Relaxed crystal structures

Cu2ZnSiTe2S2 (C2), relaxed in r2SCAN+rVV10:
{"group": "C2", "cell": {"a": 7.888, "b": 11.009, "c": 5.614, "beta": 134.39}, "sites": [["Cu", "2a", 0, 0, 0], ["Si", "2a", 0, 0.5106, 0], ["Cu", "2b", 0, 0.7993, 0.5], ["Zn", "2b", 0, 0.2884, 0.5], ["Te", "4c", 0.7433, 0.1439, 0.5034], ["S", "4c", 0.267, 0.9004, 0.9967]]}
